Relaxed structures: SrMg2Ir4Si4

One point defect at a time was put into SrMg2Ir4Si4: Mg vacancy; Ir vacancy. The perfect cell has 33 atoms. Its lattice was held, and the atoms relaxed.

A neutral Mg vacancy in SrMg2Ir4Si4 (I-42m), 33-atom cell, relaxed in PBEsol:
{"group": "I222", "cell": {"a": 6.973, "b": 6.973, "c": 24.078}, "sites": [["Ir", "8k", 0.1411, 0.1509, 0.4591], ["Ir", "8k", 0.1462, 0.1536, 0.126], ["Ir", "8k", 0.151, 0.1451, 0.794], ["Mg", "2b", 0, 0.5, 0.5], ["Mg", "4j", 0, 0.5, 0.1597], ["Mg", "4j", 0, 0.5, 0.3286], ["Si", "8k", 0.1833, 0.1925, 0.227], ["Si", "8k", 0.193, 0.1815, 0.8934], ["Si", "8k", 0.197, 0.1806, 0.558], ["Sr", "2a", 0, 0, 0], ["Sr", "4i", 0, 0, 0.3336]]}

A neutral Ir vacancy in SrMg2Ir4Si4 (I-42m), 33-atom cell, relaxed in PBEsol:
32
Lattice="-6.9727 0 0 0 6.9727 0 -3.4863 3.4863 -12.039" pbc="T T T"
Sr -3.485 3.488 -12.022
Ir -5.919 5.92 -11.113
Ir -8.026 8.027 -11.113
Si -8.291 5.654 -10.706
Si -5.662 8.284 -10.624
Si -4.987 4.691 -9.457
Si -9.255 8.959 -9.457
Ir -4.537 9.408 -8.992
Sr -6.95 6.995 -8.099
Mg -6.975 3.404 -7.62
Mg -3.569 6.97 -7.62
Ir -2.42 2.477 -7.155
Ir -4.496 4.552 -7.155
Si -4.733 2.24 -6.541
Si -2.231 4.742 -6.518
Si -5.628 5.698 -5.513
Si -8.247 8.318 -5.513
Ir -7.996 5.949 -5.047
Ir -5.9 8.046 -5.005
Sr -3.484 3.488 -4.001
Mg -6.955 3.507 -3.936
Mg -3.466 6.99 -3.936
Ir -1.031 1.049 -3.114
Ir -5.924 5.942 -3.114
Si -5.675 1.298 -2.572
Si -1.286 5.686 -2.584
Si -2.146 2.192 -1.498
Si -4.781 4.827 -1.498
Ir -4.49 2.483 -1.027
Ir -2.443 4.529 -0.977
Mg -6.961 3.507 -0.06
Mg -3.465 6.985 -0.06
